Relaxed crystal structures

VO2 (I4/m), relaxed in r2SCAN+U:
{"group": "I4/m", "cell": {"a": 9.791, "c": 3.011}, "sites": [["V", "8h", 0.3306, 0.1509, 0], ["O", "8h", 0.1591, 0.2077, 0], ["O", "8h", 0.5294, 0.1665, 0]]}

V4Mo2O15 (C2/m), relaxed in r2SCAN+U:
{"group": "C2/m", "cell": {"a": 15.456, "b": 3.683, "c": 10.169, "beta": 108.04}, "sites": [["V", "4i", 0.3354, 0, 0.1076], ["Mo", "4i", 0.1195, 0, 0.1223], ["V", "4i", 0.2903, 0, 0.4192], ["O", "2a", 0, 0, 0], ["O", "4i", 0.8148, 0, 0.0519], ["O", "4i", 0.6331, 0, 0.0746], ["O", "4i", 0.4335, 0, 0.2128], ["O", "4i", 0.2626, 0, 0.224], ["O", "4i", 0.1062, 0, 0.2791], ["O", "4i", 0.2439, 0, 0.5773], ["O", "4i", 0.3958, 0, 0.4732]]}

CaV4O11 (C2/m), relaxed in r2SCAN:
{"group": "C2/m", "cell": {"a": 15.478, "b": 3.542, "c": 7.902, "beta": 107.67}, "sites": [["Ca", "2c", 0, 0, 0.5], ["V", "4i", 0.3293, 0, 0.1567], ["V", "4i", 0.1146, 0, 0.1417], ["O", "2a", 0, 0, 0], ["O", "4i", 0.8187, 0, 0.0806], ["O", "4i", 0.6318, 0, 0.0851], ["O", "4i", 0.4284, 0, 0.3175], ["O", "4i", 0.2524, 0, 0.2624], ["O", "4i", 0.0995, 0, 0.3339]]}

CaV6O16 (Pm), relaxed in r2SCAN:
{"group": "Pm", "cell": {"a": 7.218, "b": 3.578, "c": 12.11, "beta": 108.24}, "sites": [["Ca", "1a", 0.5152, 0, 0.6623], ["V", "1a", 0.8467, 0, 0.5445], ["V", "1a", 0.2018, 0, 0.0921], ["V", "1a", 0.116, 0, 0.824], ["V", "1b", 0.1208, 0.5, 0.454], ["V", "1b", 0.8246, 0.5, 0.9136], ["V", "1b", 0.9123, 0.5, 0.1841], ["O", "1a", 0.0398, 0, 0.4541], ["O", "1a", 0.8986, 0, 0.9219], ["O", "1a", 0.8557, 0, 0.6866], ["O", "1a", 0.3927, 0, 0.1973], ["O", "1a", 0.6162, 0, 0.4819], ["O", "1a", 0.2848, 0, 0.9647], ["O", "1a", 0.2504, 0, 0.7397], ["O", "1a", 0.9803, 0, 0.1687], ["O", "1b", 0.921, 0.5, 0.5344], ["O", "1b", 0.1184, 0.5, 0.0718], ["O", "1b", 0.1488, 0.5, 0.3219], ["O", "1b", 0.6296, 0.5, 0.7969], ["O", "1b", 0.3388, 0.5, 0.5528], ["O", "1b", 0.739, 0.5, 0.0302], ["O", "1b", 0.7647, 0.5, 0.2556], ["O", "1b", 0.0413, 0.5, 0.8328]]}

NbV5O15 (Cm), relaxed in r2SCAN:
{"group": "Cm", "cell": {"a": 15.899, "b": 3.614, "c": 10.206, "beta": 110.47}, "sites": [["Nb", "2a", 0.1173, 0, 0.1198], ["V", "2a", 0.8804, 0, 0.8897], ["V", "2a", 0.3373, 0, 0.1089], ["V", "2a", 0.6644, 0, 0.8835], ["V", "2a", 0.2908, 0, 0.4153], ["V", "2a", 0.7149, 0, 0.5858], ["O", "2a", 0.9917, 0, 1.0086], ["O", "2a", 0.8151, 0, 0.0563], ["O", "2a", 0.1836, 0, 0.9398], ["O", "2a", 0.6371, 0, 0.0657], ["O", "2a", 0.3604, 0, 0.9266], ["O", "2a", 0.4353, 0, 0.2159], ["O", "2a", 0.5672, 0, 0.7742], ["O", "2a", 0.2679, 0, 0.2237], ["O", "2a", 0.7357, 0, 0.7762], ["O", "2a", 0.1237, 0, 0.2917], ["O", "2a", 0.8885, 0, 0.7398], ["O", "2a", 0.2483, 0, 0.5778], ["O", "2a", 0.7613, 0, 0.4296], ["O", "2a", 0.395, 0, 0.4767], ["O", "2a", 0.611, 0, 0.5217]]}

CaTiV2O8 (P21/m), relaxed in r2SCAN:
{"group": "P2_1/m", "cell": {"a": 7.236, "b": 3.621, "c": 12.345, "beta": 109.07}, "sites": [["Ca", "2e", 0.4878, 0.25, 0.6852], ["Ti", "2e", 0.8598, 0.25, 0.5378], ["V", "2e", 0.193, 0.25, 0.073], ["V", "2e", 0.038, 0.25, 0.7998], ["O", "2e", 0.0568, 0.25, 0.4525], ["O", "2e", 0.8846, 0.25, 0.9282], ["O", "2e", 0.8108, 0.25, 0.6828], ["O", "2e", 0.3986, 0.25, 0.1831], ["O", "2e", 0.6304, 0.25, 0.4341], ["O", "2e", 0.2552, 0.25, 0.9549], ["O", "2e", 0.1889, 0.25, 0.7277], ["O", "2e", 0.9922, 0.25, 0.1679]]}

CaTiV2O8 (P21/m), relaxed in r2SCAN:
{"group": "P2_1/m", "cell": {"a": 7.096, "b": 3.649, "c": 12.165, "beta": 107.55}, "sites": [["Ca", "2e", 0.45, 0.25, 0.6849], ["V", "2e", 0.8639, 0.25, 0.5503], ["V", "2e", 0.2336, 0.25, 0.0876], ["Ti", "2e", 0.0337, 0.25, 0.81], ["O", "2e", 0.0734, 0.25, 0.4609], ["O", "2e", 0.8288, 0.25, 0.9117], ["O", "2e", 0.7745, 0.25, 0.6656], ["O", "2e", 0.454, 0.25, 0.1851], ["O", "2e", 0.6541, 0.25, 0.4412], ["O", "2e", 0.254, 0.25, 0.9518], ["O", "2e", 0.1437, 0.25, 0.7006], ["O", "2e", 0.0325, 0.25, 0.1679]]}

HgV2O6 (C2/m), relaxed in r2SCAN+U:
{"group": "C2/m", "cell": {"a": 9.638, "b": 3.604, "c": 6.759, "beta": 105.01}, "sites": [["Hg", "2a", 0, 0, 0], ["V", "4i", 0.1901, 0, 0.6465], ["O", "4i", 0.9731, 0, 0.2941], ["O", "4i", 0.3098, 0, 0.8644], ["O", "4i", 0.3038, 0, 0.4334]]}
